Relaxed point defects in MgAl2Se2S2 (R-3m)

Each is one defect in a periodic cell, named by the atoms that it adds and removes. Nearby atoms may have rearranged, and its site needn't be the most stable one. Unless it was free, the lattice is the bulk crystal's, which may come from another functional.

One S vacancy (Al14Mg7S13Se14, charge +2), relaxed in r2SCAN+rVV10:
48
Lattice="-9.4986 -3.2904 0 -7.5989 6.5808 0 -1.8997 -1.0968 -12.554" pbc="T T T"
Mg -11.215 -4.268 -12.302
Mg -5.877 -0.982 -12.301
Mg -11.385 1.994 -12.322
S -13.24 3.322 -11.265
S -15.187 0.007 -11.236
S -3.789 -0.049 -11.189
S -9.538 3.355 -11.209
S -9.37 -3.235 -11.091
S -11.408 -0.139 -11.146
S -7.727 0.101 -11.139
Al -15.191 0.035 -9.071
Al -13.278 3.321 -9.081
Al -11.397 -0.009 -8.984
Al -7.624 0.05 -8.974
Al -3.871 0.059 -9.011
Al -9.5 3.256 -9.028
Al -9.398 -3.208 -8.925
Se -5.725 -1.094 -7.954
Se -11.414 2.211 -7.968
Se -13.324 -1.07 -7.932
Se -15.131 2.196 -7.94
Se -7.585 2.253 -7.942
Se -9.502 5.512 -7.889
Se -9.5 -1.044 -7.85
Al -9.503 5.445 -5.137
Se -9.387 -3.252 -4.694
Se -3.919 0.026 -4.69
Se -9.485 3.108 -4.736
Se -11.398 -0.021 -4.564
Se -13.304 3.254 -4.565
Se -5.676 3.26 -4.559
Se -7.597 -0.029 -4.513
Al -5.71 -1.165 -3.469
Al -9.527 -1.116 -3.477
Al -15.206 2.133 -3.486
Al -11.413 2.187 -3.5
Al -7.568 2.181 -3.482
Al -3.765 2.163 -3.484
S -9.531 -1.183 -1.307
S -5.637 -1.078 -1.304
S -3.779 2.117 -1.317
S -15.268 2.222 -1.321
S -11.329 2.242 -1.339
S -7.648 2.261 -1.315
Mg -11.414 -0.005 -0.012
Mg -7.603 0.001 -0.025
Mg -13.273 3.279 -0.019
Mg -5.695 3.323 -0.012

One S vacancy (Al14Mg7S13Se14, charge +1, atomic moments summing to 0.4 μB), relaxed in r2SCAN+rVV10:
48
Lattice="-9.4986 -3.2904 0 -7.5989 6.5808 0 -1.8997 -1.0968 -12.554" pbc="T T T"
Mg -11.206 -4.264 -12.326
Mg -5.903 -0.988 -12.333
Mg -11.393 1.966 -12.346
S -3.816 -0.052 -11.264
S -13.231 3.318 -11.261
S -9.554 3.333 -11.282
S -15.19 0.005 -11.212
S -9.349 -3.222 -11.134
S -11.41 -0.15 -11.132
S -7.727 0.1 -11.127
Al -15.192 0.032 -9.051
Al -3.849 0.042 -9.089
Al -13.278 3.318 -9.078
Al -9.499 3.274 -9.107
Al -9.424 -3.224 -8.976
Al -11.395 -0.016 -8.971
Al -7.626 0.045 -8.964
Se -9.508 5.5 -8.081
Se -5.707 -1.083 -7.977
Se -11.395 2.215 -7.99
Se -7.608 2.259 -7.956
Se -13.326 -1.101 -7.947
Se -9.498 -1.068 -7.853
Se -15.146 2.207 -7.95
Al -9.507 5.494 -5.112
Se -9.315 -3.227 -4.583
Se -3.99 0.06 -4.589
Se -9.475 3.092 -4.649
Se -11.414 -0.057 -4.53
Se -7.612 -0.019 -4.5
Se -13.244 3.253 -4.527
Se -5.696 3.309 -4.534
Al -9.503 -1.116 -3.462
Al -5.733 -1.148 -3.454
Al -15.16 2.183 -3.453
Al -11.361 2.153 -3.487
Al -7.58 2.187 -3.476
Al -3.825 2.176 -3.47
S -9.531 -1.158 -1.289
S -5.651 -1.099 -1.284
S -3.797 2.136 -1.299
S -15.239 2.214 -1.286
S -11.338 2.224 -1.315
S -7.631 2.24 -1.304
Mg -11.423 -0.004 -0.014
Mg -7.602 0.002 -0.03
Mg -13.266 3.271 -0.01
Mg -5.692 3.316 -0.013

One Se vacancy (Al14Mg7S14Se13, charge +2), loosely relaxed in r2SCAN+rVV10:
48
Lattice="-9.4986 -3.2904 0 -7.5989 6.5808 0 -1.8997 -1.0968 -12.554" pbc="T T T"
S -9.574 -3.36 -11.257
S -9.512 3.364 -11.262
S -15.211 -0.059 -11.168
S -11.37 -0.001 -11.185
S -3.715 -0.036 -11.24
S -13.323 3.305 -11.172
S -7.604 -0.049 -10.987
Al -8.871 -2.845 -9.353
Al -4.418 0.421 -9.322
Al -9.476 2.687 -9.282
Al -11.458 -0.041 -9.04
Al -15.243 0.17 -9.031
Al -13.165 3.343 -9.029
Al -7.604 0.046 -8.819
Se -9.554 -1.105 -7.865
Se -13.39 -1.02 -7.912
Se -5.627 -1.042 -7.864
Se -11.341 2.168 -7.906
Se -15.151 2.337 -7.927
Se -7.617 2.305 -7.854
Se -9.5 -3.322 -4.6
Se -11.42 -0.022 -4.577
Se -7.584 -0.016 -4.572
Se -3.796 -0.015 -4.567
Se -13.284 3.285 -4.575
Se -9.492 3.254 -4.567
Se -5.695 3.254 -4.576
Al -9.505 -1.123 -3.548
Al -5.694 -1.113 -3.477
Al -15.193 2.165 -3.539
Al -11.401 2.166 -3.495
Al -7.595 2.168 -3.479
Al -3.807 2.162 -3.471
Al -9.501 5.452 -3.523
S -9.508 -1.089 -1.375
S -15.175 2.164 -1.366
S -9.522 5.453 -1.351
S -5.69 -1.098 -1.299
S -11.405 2.177 -1.321
S -7.593 2.161 -1.3
S -3.818 2.175 -1.291
Mg -17.097 3.279 -0.257
Mg -11.386 -0.006 -0.046
Mg -7.61 -0.034 -0.046
Mg -3.785 -0.011 -0.024
Mg -13.301 3.262 -0.044
Mg -9.515 3.275 -0.044
Mg -5.715 3.277 -0.037

One Se vacancy (Al14Mg7S14Se13, charge -2), loosely relaxed in r2SCAN+rVV10:
48
Lattice="-9.4986 -3.2904 0 -7.5989 6.5808 0 -1.8997 -1.0968 -12.554" pbc="T T T"
Mg -11.379 -4.344 -12.527
Mg -13.296 -1.07 -12.507
Mg -9.49 -1.054 -12.512
Mg -5.685 -1.056 -12.509
Mg -15.187 2.219 -12.523
Mg -7.617 2.268 -12.458
Mg -11.371 2.268 -12.446
S -9.44 -3.243 -11.272
S -15.175 0.019 -11.192
S -11.4 0.035 -11.214
S -7.609 0.049 -11.213
S -3.806 0.037 -11.25
S -13.301 3.331 -11.199
S -9.489 3.411 -11.193
Al -3.724 -0.466 -9.066
Al -17.172 2.836 -9.094
Al -15.184 -0.152 -8.992
Al -11.416 -0.04 -9.012
Al -7.755 0.012 -9.02
Al -13.246 3.245 -9
Al -9.492 4.144 -9.046
Se -9.572 -1.299 -8.055
Se -7.755 2.286 -8.06
Se -13.247 -1.343 -8.048
Se -5.875 -1.122 -7.985
Se -15.075 2.06 -7.97
Se -11.314 2.21 -8.043
Se -9.494 -3.296 -4.616
Se -11.397 0.005 -4.603
Se -7.597 0.012 -4.594
Se -3.784 0 -4.616
Se -13.282 3.295 -4.608
Se -9.492 3.292 -4.603
Se -5.693 3.279 -4.611
Al -9.5 -1.103 -3.516
Al -5.692 -1.094 -3.515
Al -15.186 2.183 -3.528
Al -11.397 2.193 -3.498
Al -7.595 2.201 -3.49
Al -3.796 2.188 -3.503
Al -9.498 5.479 -3.508
S -9.491 -1.06 -1.367
S -5.68 -1.059 -1.365
S -15.176 2.217 -1.381
S -3.817 2.231 -1.352
S -9.498 5.513 -1.365
S -11.377 2.226 -1.343
S -7.601 2.243 -1.335

One Se vacancy (Al14Mg7S14Se13, charge +1, atomic moments summing to 0.4 μB), loosely relaxed in r2SCAN+rVV10:
48
Lattice="-9.4986 -3.2904 0 -7.5989 6.5808 0 -1.8997 -1.0968 -12.554" pbc="T T T"
S -3.729 -0.013 -11.255
S -9.544 -3.321 -11.229
S -15.195 -0.012 -11.179
S -11.381 0.004 -11.197
S -13.302 3.313 -11.188
S -9.504 3.367 -11.242
S -7.58 0.055 -11.098
Al -8.659 -2.745 -9.367
Al -4.354 0.355 -9.278
Al -9.484 2.687 -9.256
Al -11.473 -0.041 -9.04
Al -15.291 0.115 -9.024
Al -13.319 3.349 -9.022
Al -7.633 -0.211 -8.925
Se -11.401 2.183 -7.951
Se -13.403 -1.039 -7.922
Se -15.198 2.218 -7.875
Se -7.626 2.15 -7.908
Se -9.671 -1.11 -7.835
Se -5.573 -1.077 -7.838
Se -9.5 -3.318 -4.588
Se -11.414 -0.015 -4.577
Se -7.589 -0.013 -4.582
Se -3.782 -0.007 -4.576
Se -13.295 3.281 -4.58
Se -9.49 3.266 -4.572
Se -5.702 3.254 -4.583
Al -9.504 -1.117 -3.533
Al -5.692 -1.109 -3.502
Al -15.198 2.16 -3.527
Al -11.402 2.175 -3.5
Al -7.599 2.167 -3.477
Al -3.806 2.172 -3.482
Al -9.5 5.455 -3.503
S -9.501 -1.08 -1.363
S -15.176 2.191 -1.358
S -5.688 -1.083 -1.336
S -11.409 2.205 -1.331
S -7.59 2.18 -1.306
S -3.807 2.192 -1.312
S -9.493 5.476 -1.336
Mg -9.467 -3.273 -0.162
Mg -11.389 0.022 -0.038
Mg -7.586 -0.026 -0.012
Mg -3.8 -0.001 -0.021
Mg -13.306 3.309 -0.015
Mg -9.51 3.285 -0.022
Mg -5.697 3.31 -0.018

One Mg vacancy (Al14Mg6S14Se14, charge -2), relaxed in r2SCAN+rVV10:
48
Lattice="-9.4986 -3.2904 0 -7.5989 6.5808 0 -1.8997 -1.0968 -12.554" pbc="T T T"
Mg -9.539 -1.167 -12.552
Mg -7.639 2.264 -12.551
S -9.498 -3.287 -11.197
S -15.172 -0.005 -11.217
S -11.402 0.031 -11.218
S -7.598 0.004 -11.25
S -3.797 0.003 -11.201
S -13.315 3.28 -11.218
S -9.495 3.293 -11.201
Al -9.492 -3.263 -9.082
Al -15.193 0.023 -9.064
Al -11.396 0.028 -9.066
Al -7.596 0.024 -9.098
Al -3.804 0.023 -9.086
Al -13.299 3.314 -9.065
Al -9.493 3.31 -9.086
Se -13.298 -1.07 -7.967
Se -9.496 -1.059 -7.975
Se -5.718 -1.081 -7.974
Se -15.193 2.21 -7.963
Se -11.407 2.215 -7.967
Se -7.59 2.202 -7.975
Se -9.501 5.504 -7.954
Se -9.493 -3.309 -4.608
Se -11.408 -0.011 -4.582
Se -7.589 -0.024 -4.596
Se -3.801 -0.017 -4.597
Se -13.283 3.274 -4.583
Se -9.496 3.251 -4.586
Se -5.702 3.261 -4.595
Al -9.502 -1.118 -3.474
Al -5.697 -1.119 -3.494
Al -15.196 2.166 -3.475
Al -11.399 2.17 -3.465
Al -7.6 2.161 -3.493
Al -3.806 2.169 -3.495
Al -9.502 5.455 -3.479
S -9.5 -1.097 -1.359
S -15.194 2.191 -1.36
S -9.493 5.482 -1.364
S -5.678 -1.085 -1.341
S -11.396 2.191 -1.313
S -7.592 2.164 -1.34
S -3.821 2.198 -1.342
Mg -11.358 -0.068 -0.008
Mg -3.714 0.002 0
Mg -13.377 3.291 -0.007
Mg -9.457 3.362 -0.007

One Mg vacancy (Al14Mg6S14Se14, charge -1, atomic moments summing to 0.7 μB), relaxed in r2SCAN+rVV10:
48
Lattice="-9.4986 -3.2904 0 -7.5989 6.5808 0 -1.8997 -1.0968 -12.554" pbc="T T T"
Mg -15.259 2.193 -12.551
Mg -9.505 -1.173 -12.534
S -9.532 -3.334 -11.204
S -15.177 -0.029 -11.221
S -11.387 0.013 -11.228
S -7.607 0.013 -11.236
S -3.776 -0.037 -11.215
S -13.321 3.279 -11.219
S -9.519 3.276 -11.193
Al -9.492 -3.268 -9.076
Al -15.192 0.016 -9.058
Al -11.399 0.018 -9.063
Al -7.601 0.024 -9.074
Al -3.802 0.02 -9.078
Al -13.304 3.304 -9.059
Al -9.504 3.309 -9.052
Se -13.298 -1.08 -7.968
Se -9.502 -1.067 -7.977
Se -5.711 -1.085 -7.983
Se -15.2 2.199 -7.968
Se -11.414 2.202 -7.966
Se -7.594 2.207 -7.971
Se -9.506 5.501 -7.956
Se -9.488 -3.307 -4.604
Se -11.4 -0.012 -4.592
Se -7.583 -0.01 -4.591
Se -3.797 -0.006 -4.592
Se -13.284 3.277 -4.581
Se -9.496 3.261 -4.583
Se -5.697 3.271 -4.59
Al -9.495 -1.117 -3.506
Al -5.692 -1.114 -3.501
Al -15.192 2.173 -3.483
Al -11.397 2.169 -3.486
Al -7.598 2.176 -3.497
Al -3.8 2.178 -3.502
Al -9.504 5.462 -3.485
S -9.476 -1.082 -1.365
S -9.462 5.528 -1.358
S -5.674 -1.085 -1.341
S -15.217 2.23 -1.347
S -11.388 2.182 -1.324
S -7.608 2.181 -1.332
S -3.818 2.223 -1.339
Mg -11.358 -0.066 -0.007
Mg -3.736 0 -0.01
Mg -9.49 3.368 -0.025
Mg -5.737 3.357 0.001

One Al vacancy (Al13Mg7S14Se14, charge -3), relaxed in r2SCAN+rVV10:
48
Lattice="-9.4986 -3.2904 0 -7.5989 6.5808 0 -1.8997 -1.0968 -12.554" pbc="T T T"
S -9.536 -3.301 -11.203
S -15.194 0.003 -11.202
S -7.562 -0.025 -11.213
S -11.39 0.05 -11.218
S -13.327 3.276 -11.168
S -3.796 0.04 -11.145
S -9.464 3.27 -11.146
Al -9.511 -3.271 -9.055
Al -15.195 0.023 -9.051
Al -11.402 0.033 -9.072
Al -7.593 0.019 -9.067
Al -3.796 0.029 -9.004
Al -13.311 3.307 -9.03
Al -9.488 3.311 -9.005
Se -9.508 -1.07 -7.975
Se -13.298 -1.051 -7.939
Se -5.713 -1.082 -7.938
Se -15.22 2.205 -7.943
Se -11.411 2.208 -7.94
Se -7.578 2.196 -7.938
Se -9.497 5.505 -7.915
Se -9.453 -3.295 -4.598
Se -3.846 0.014 -4.611
Se -9.493 3.211 -4.621
Se -11.417 -0.052 -4.511
Se -7.595 -0.029 -4.495
Se -13.256 3.254 -4.511
Se -5.705 3.307 -4.518
Al -9.501 -1.225 -3.524
Al -5.609 -1.073 -3.53
Al -3.832 2.073 -3.517
Al -15.269 2.24 -3.514
Al -11.288 2.191 -3.523
Al -7.684 2.217 -3.535
S -9.491 5.486 -1.37
S -9.489 -1.098 -1.325
S -5.704 -1.097 -1.33
S -15.183 2.197 -1.316
S -11.394 2.172 -1.326
S -7.594 2.181 -1.334
S -3.812 2.198 -1.32
Mg -3.671 -0.069 -0.127
Mg -9.494 3.43 -0.133
Mg -7.718 6.508 -0.116
Mg -11.384 -0.005 -0.045
Mg -7.596 -0.001 -0.043
Mg -13.297 3.301 -0.047
Mg -5.706 3.281 -0.043

One Al vacancy (Al13Mg7S14Se14, charge -2, atomic moments summing to 0.6 μB), loosely relaxed in r2SCAN+rVV10:
48
Lattice="-9.4986 -3.2904 0 -7.5989 6.5808 0 -1.8997 -1.0968 -12.554" pbc="T T T"
S -9.497 -3.279 -11.193
S -15.2 0.014 -11.199
S -11.4 0.015 -11.204
S -7.609 0.019 -11.199
S -3.796 0.018 -11.208
S -13.292 3.302 -11.219
S -9.519 3.314 -11.231
Al -11.401 0.029 -9.053
Al -3.796 0.026 -9.055
Al -13.299 3.325 -9.065
Al -9.514 3.335 -9.069
Al -9.509 -3.259 -9.041
Al -15.2 0.034 -9.048
Al -7.605 0.03 -9.048
Se -13.306 -1.074 -7.958
Se -9.508 -1.067 -7.951
Se -5.704 -1.068 -7.961
Se -15.198 2.226 -7.963
Se -11.408 2.223 -7.97
Se -7.616 2.228 -7.975
Se -9.509 5.509 -7.946
Se -9.484 3.204 -4.597
Se -9.505 -3.355 -4.507
Se -11.404 -0.075 -4.524
Se -7.566 -0.058 -4.532
Se -13.261 3.25 -4.527
Se -5.686 3.263 -4.53
Se -3.703 -0.092 -4.388
Al -7.672 2.18 -3.553
Al -9.479 -1.23 -3.534
Al -5.627 -1.107 -3.503
Al -3.816 2.078 -3.498
Al -15.241 2.208 -3.524
Al -11.295 2.166 -3.546
S -7.585 2.182 -1.352
S -9.493 -1.06 -1.339
S -5.732 -1.108 -1.311
S -15.171 2.199 -1.327
S -11.407 2.175 -1.347
S -3.82 2.229 -1.309
S -9.518 5.519 -1.296
Mg -9.494 -3.261 -0.103
Mg -3.809 0.014 -0.082
Mg -9.506 3.286 -0.124
Mg -11.398 0.007 -0.038
Mg -7.604 0.01 -0.029
Mg -13.29 3.295 -0.034
Mg -5.715 3.306 -0.04

One interstitial S atom (Al14Mg7S15Se14, charge -2), loosely relaxed in r2SCAN+rVV10:
50
Lattice="-9.4986 -3.2904 0 -7.5989 6.5808 0 -1.8997 -1.0968 -12.554" pbc="T T T"
Mg -5.737 -1.144 -12.499
Mg -9.553 -0.982 -12.498
Mg -7.505 2.234 -12.514
Mg -13.303 -1.038 -12.403
Mg -15.18 2.233 -12.401
Mg -11.408 2.215 -12.4
S -9.6 -3.161 -11.323
S -3.823 -0.089 -11.335
S -9.366 3.362 -11.331
S -7.592 0.039 -11.178
S -15.154 0.064 -11.078
S -11.441 0.075 -11.084
S -13.301 3.277 -11.069
Al -9.805 -2.933 -9.164
Al -3.881 -0.37 -9.176
Al -9.067 3.419 -9.175
Al -7.584 0.039 -8.988
Al -14.916 0.111 -8.831
Al -11.589 0.241 -8.832
Al -13.392 3.074 -8.824
Se -13.209 -1.61 -8.175
Se -10.913 2.513 -8.154
Se -15.711 2.51 -8.135
Se -9.486 5.494 -8.073
Se -5.788 -1.228 -7.949
Se -9.59 -0.866 -7.949
Se -7.373 2.231 -7.941
S -13.315 1.153 -7.576
Se -9.502 -3.268 -4.576
Se -11.412 0.034 -4.594
Se -7.587 0.015 -4.569
Se -3.8 0.015 -4.569
Se -13.269 3.33 -4.588
Se -9.493 3.286 -4.587
Se -5.702 3.301 -4.574
Al -9.522 -1.067 -3.508
Al -5.692 -1.084 -3.463
Al -15.176 2.22 -3.519
Al -11.399 2.208 -3.461
Al -7.604 2.204 -3.472
Al -3.799 2.214 -3.482
Al -9.502 5.475 -3.503
S -9.537 -1.014 -1.36
S -15.135 2.237 -1.368
S -9.52 5.45 -1.354
S -5.726 -1.07 -1.308
S -11.401 2.229 -1.305
S -7.588 2.247 -1.318
S -3.779 2.202 -1.324
Mg -9.496 -3.255 -0.096

One interstitial Se atom (Al14Mg7S14Se15, charge -2), loosely relaxed in r2SCAN+rVV10:
50
Lattice="-9.4986 -3.2904 0 -7.5989 6.5808 0 -1.8997 -1.0968 -12.554" pbc="T T T"
Mg -13.34 -1.178 -12.499
Mg -15.104 2.204 -12.506
Mg -7.657 2.283 -12.49
Mg -5.686 -1.085 -12.385
Mg -11.407 2.221 -12.388
Mg -9.512 5.481 -12.387
S -11.423 -0.133 -11.351
S -9.365 -3.241 -11.336
S -7.715 0.102 -11.329
S -15.192 0.01 -11.166
S -3.807 -0.039 -11.057
S -13.262 3.328 -11.07
S -9.543 3.34 -11.075
Al -9.069 -3.174 -9.183
Al -11.494 -0.418 -9.198
Al -7.937 0.343 -9.178
Al -15.2 0.019 -8.979
Al -3.899 -0.232 -8.805
Al -13.037 3.376 -8.818
Al -9.686 3.502 -8.821
Se -6.227 -0.81 -8.186
Se -11.322 1.656 -8.247
Se -9.031 5.785 -8.19
Se -9.503 -1.105 -8.067
Se -13.398 -1.241 -7.941
Se -14.994 2.21 -7.933
Se -7.699 2.391 -7.931
Se -11.425 4.407 -7.303
Se -9.487 -3.344 -4.584
Se -11.393 -0.016 -4.565
Se -7.601 -0.022 -4.575
Se -3.764 0.014 -4.55
Se -9.497 3.28 -4.556
Se -5.676 3.271 -4.552
Se -13.309 3.254 -4.545
Al -9.5 -1.154 -3.506
Al -5.677 -1.109 -3.511
Al -11.396 2.174 -3.465
Al -7.605 2.176 -3.495
Al -15.205 2.163 -3.447
Al -3.781 2.179 -3.441
Al -9.489 5.464 -3.44
S -9.524 -1.168 -1.358
S -5.633 -1.086 -1.362
S -7.636 2.246 -1.351
S -15.192 2.218 -1.296
S -11.379 2.172 -1.31
S -3.83 2.196 -1.289
S -9.502 5.491 -1.286
Mg -7.597 0.002 -0.112

One interstitial Se atom (Al14Mg7S14Se15, charge -1, atomic moments summing to 0.7 μB), loosely relaxed in r2SCAN+rVV10:
50
Lattice="-9.4986 -3.2904 0 -7.5989 6.5808 0 -1.8997 -1.0968 -12.554" pbc="T T T"
Mg -13.301 -1.163 -12.491
Mg -15.103 2.192 -12.492
Mg -11.388 2.193 -12.482
Mg -9.476 5.477 -12.461
Mg -5.65 -1.113 -12.404
S -9.384 -3.27 -11.272
S -11.397 -0.088 -11.286
S -7.723 0.087 -11.32
S -15.179 -0.015 -11.168
S -9.491 3.299 -11.167
S -3.735 -0.05 -11.095
S -13.21 3.273 -11.105
Al -8.103 0.342 -9.196
Al -9.181 -3.277 -9.119
Al -11.461 -0.275 -9.134
Al -15.157 -0.014 -8.999
Al -9.519 3.403 -8.982
Al -3.848 -0.194 -8.873
Al -13.063 3.366 -8.88
Se -6.217 -0.826 -8.534
Se -11.215 1.843 -8.127
Se -9.164 5.608 -8.079
Se -9.557 -1.16 -7.995
Se -13.342 -1.209 -7.928
Se -15 2.187 -7.934
Se -7.639 2.321 -7.921
Se -11.873 4.639 -7.135
Se -9.49 -3.318 -4.572
Se -11.389 0 -4.551
Se -7.587 -0.015 -4.582
Se -9.517 3.3 -4.57
Se -3.775 0.049 -4.491
Se -13.329 3.259 -4.484
Se -5.679 3.287 -4.546
Al -9.491 -1.125 -3.5
Al -5.685 -1.097 -3.468
Al -11.398 2.185 -3.454
Al -7.614 2.189 -3.516
Al -15.226 2.169 -3.433
Al -3.783 2.216 -3.418
Al -9.49 5.481 -3.446
S -7.618 2.218 -1.367
S -9.503 -1.146 -1.345
S -5.632 -1.095 -1.315
S -15.174 2.212 -1.283
S -11.371 2.162 -1.299
S -3.794 2.184 -1.264
S -9.478 5.48 -1.292
Mg -7.6 -0.017 -0.089
Mg -5.707 3.342 0.001

One interstitial Mg atom (Al14Mg8S14Se14, charge +2), relaxed in r2SCAN+rVV10:
50
Lattice="-9.4986 -3.2904 0 -7.5989 6.5808 0 -1.8997 -1.0968 -12.554" pbc="T T T"
Mg -11.379 -4.315 -12.518
Mg -13.319 -1.164 -12.509
Mg -9.449 -1.149 -12.513
Mg -5.75 -1.038 -12.512
Mg -15.272 2.179 -12.512
Mg -7.524 2.213 -12.516
S -15.152 0.015 -11.158
S -3.812 -0.035 -11.159
S -7.63 0.05 -11.161
S -9.503 -3.282 -11.134
S -11.391 -0.127 -11.106
S -13.447 3.381 -11.096
S -9.367 3.385 -11.104
Mg -11.407 2.223 -10.882
Al -9.5 -3.253 -8.966
Al -15.18 0.033 -8.99
Al -3.817 0.02 -8.992
Al -7.608 0.065 -8.993
Al -11.388 -0.119 -8.913
Al -13.442 3.406 -8.905
Al -9.368 3.415 -8.912
Se -11.405 2.231 -8.073
Se -13.323 -1.096 -7.873
Se -9.458 -1.079 -7.856
Se -5.728 -1.017 -7.864
Se -15.239 2.199 -7.855
Se -7.568 2.23 -7.857
Se -9.511 5.562 -7.85
Se -9.476 -3.281 -4.601
Se -11.379 -0.068 -4.62
Se -7.569 -0.064 -4.607
Se -3.84 -0.013 -4.606
Se -13.328 3.26 -4.615
Se -5.655 3.297 -4.615
Se -9.493 3.26 -4.403
Al -11.524 2.08 -3.56
Al -7.458 2.093 -3.568
Al -9.504 5.605 -3.557
Al -5.694 -1.157 -3.476
Al -9.477 -1.109 -3.478
Al -15.217 2.173 -3.481
Al -3.794 2.166 -3.506
Mg -9.49 3.266 -1.569
S -11.531 2.104 -1.368
S -7.449 2.108 -1.376
S -9.507 5.619 -1.365
S -9.486 -1.055 -1.31
S -5.668 -1.141 -1.308
S -15.245 2.185 -1.312
S -3.795 2.19 -1.338

One interstitial Al atom (Al15Mg7S14Se14, charge +3), relaxed in r2SCAN+rVV10:
50
Lattice="-9.4986 -3.2904 0 -7.5989 6.5808 0 -1.8997 -1.0968 -12.554" pbc="T T T"
S -15.202 0.015 -11.169
S -7.606 0.004 -11.173
S -3.794 0.003 -11.171
S -9.501 -3.284 -11.135
S -11.394 0.028 -11.085
S -13.299 3.296 -11.086
S -9.506 3.303 -11.091
Al -11.402 2.213 -10.685
Al -9.5 -3.257 -8.966
Al -15.179 0.026 -9.002
Al -3.82 0.014 -9.004
Al -7.608 0.058 -9.007
Al -11.391 -0.166 -8.871
Al -13.473 3.42 -8.873
Al -9.332 3.43 -8.879
Se -11.403 2.225 -8.109
Se -13.335 -1.109 -7.866
Se -5.729 -1.013 -7.862
Se -15.244 2.189 -7.855
Se -7.558 2.217 -7.859
Se -9.449 -1.088 -7.85
Se -9.514 5.567 -7.849
Se -9.475 -3.266 -4.59
Se -11.372 -0.055 -4.623
Se -7.563 -0.062 -4.59
Se -3.839 -0.016 -4.617
Se -13.332 3.26 -4.598
Se -5.667 3.308 -4.623
Se -9.494 3.265 -4.392
Al -11.516 2.089 -3.557
Al -7.465 2.104 -3.57
Al -9.504 5.605 -3.568
Al -5.684 -1.154 -3.476
Al -9.476 -1.094 -3.475
Al -15.227 2.173 -3.48
Al -3.798 2.173 -3.549
Mg -9.489 3.28 -1.493
S -11.534 2.112 -1.36
S -7.453 2.102 -1.372
S -3.797 2.194 -1.375
S -9.497 5.636 -1.369
S -5.631 -1.161 -1.297
S -9.486 -1.011 -1.296
S -15.28 2.166 -1.301
Mg -9.489 -3.18 -0.016
Mg -7.509 -0.066 -0.015
Mg -11.463 -0.05 -0.007
Mg -3.813 0.083 -0.012
Mg -13.401 3.245 -0.013
Mg -5.622 3.264 -0.014

One interstitial Al atom (Al15Mg7S14Se14, charge +2, atomic moments summing to 0.4 μB), relaxed in r2SCAN+rVV10:
50
Lattice="-9.4986 -3.2904 0 -7.5989 6.5808 0 -1.8997 -1.0968 -12.554" pbc="T T T"
Mg -11.392 -4.306 -12.525
Mg -13.337 -1.135 -12.527
Mg -9.433 -1.141 -12.524
Mg -5.716 -1.041 -12.524
Mg -15.271 2.163 -12.525
Mg -7.542 2.184 -12.531
Al -11.396 2.206 -11.437
S -15.192 0.014 -11.163
S -7.607 0.014 -11.162
S -3.798 0 -11.162
S -9.499 -3.282 -11.135
S -11.391 -0.007 -11.029
S -13.318 3.306 -11.03
S -9.477 3.319 -11.033
Al -9.502 -3.257 -8.963
Al -15.197 0.032 -8.99
Al -7.607 0.042 -8.989
Al -3.808 0.025 -8.989
Al -11.394 -0.017 -8.822
Al -13.346 3.345 -8.823
Al -9.461 3.354 -8.826
Se -13.336 -1.091 -7.878
Se -9.462 -1.084 -7.858
Se -5.715 -1.027 -7.873
Se -15.239 2.194 -7.862
Se -7.574 2.211 -7.863
Se -9.513 5.557 -7.852
Se -11.403 2.225 -7.845
Se -9.455 -3.265 -4.597
Se -11.371 -0.085 -4.619
Se -7.568 -0.073 -4.596
Se -3.855 -0.002 -4.611
Se -13.348 3.275 -4.6
Se -5.648 3.315 -4.621
Se -9.492 3.266 -4.403
Al -11.535 2.076 -3.588
Al -7.446 2.097 -3.589
Al -9.503 5.626 -3.588
Al -9.474 -1.102 -3.456
Al -5.689 -1.149 -3.457
Al -15.223 2.172 -3.459
Al -3.797 2.174 -3.506
Mg -9.495 3.282 -1.578
S -11.565 2.094 -1.407
S -7.428 2.09 -1.408
S -9.503 5.671 -1.408
S -5.647 -1.153 -1.283
S -9.48 -1.027 -1.283
S -15.271 2.177 -1.285
S -3.797 2.191 -1.337

S in place of one Mg atom (Al14Mg6S15Se14, charge -2), loosely relaxed in r2SCAN+rVV10:
49
Lattice="-9.4986 -3.2904 0 -7.5989 6.5808 0 -1.8997 -1.0968 -12.554" pbc="T T T"
S -11.471 -0.061 -11.272
S -7.546 -0.09 -11.296
S -15.187 -0.016 -11.265
S -13.367 3.203 -11.281
S -9.496 -3.271 -11.179
S -3.938 0.153 -11.117
S -9.349 2.434 -11.039
S -10.249 4.5 -11.013
Al -7.554 0.228 -9.152
Al -9.441 -3.093 -9.065
Al -15.168 0.176 -9.11
Al -11.356 0.204 -9.128
Al -13.24 3.462 -9.136
Al -9.537 3.611 -9.107
Al -3.745 0.194 -8.978
Se -13.269 -0.867 -7.972
Se -9.45 -0.857 -8.032
Se -5.689 -0.943 -8.006
Se -15.144 2.361 -8.003
Se -11.385 2.374 -7.994
Se -7.558 2.406 -8.008
Se -1.83 -0.825 -7.82
Se -7.583 -0.073 -4.652
Se -9.478 -3.346 -4.607
Se -11.386 -0.053 -4.638
Se -3.803 -0.06 -4.638
Se -13.298 3.231 -4.612
Se -9.487 3.22 -4.65
Se -5.686 3.241 -4.627
Al -7.592 2.111 -3.568
Al -3.789 2.132 -3.567
Al -5.699 -1.159 -3.529
Al -9.49 -1.147 -3.496
Al -15.194 2.128 -3.465
Al -11.391 2.136 -3.54
Al -9.503 5.41 -3.523
S -9.507 -1.141 -1.378
S -5.697 -1.119 -1.378
S -7.587 2.113 -1.419
S -3.751 2.103 -1.408
S -11.437 2.178 -1.389
S -9.49 5.4 -1.4
S -15.247 2.134 -1.341
Mg -11.368 -0.036 -0.104
Mg -5.618 3.236 -0.149
Mg -9.489 3.262 -0.064
Mg -7.648 -0.091 -0.018
Mg -3.703 -0.1 -0.032
Mg -13.433 3.268 -0.017
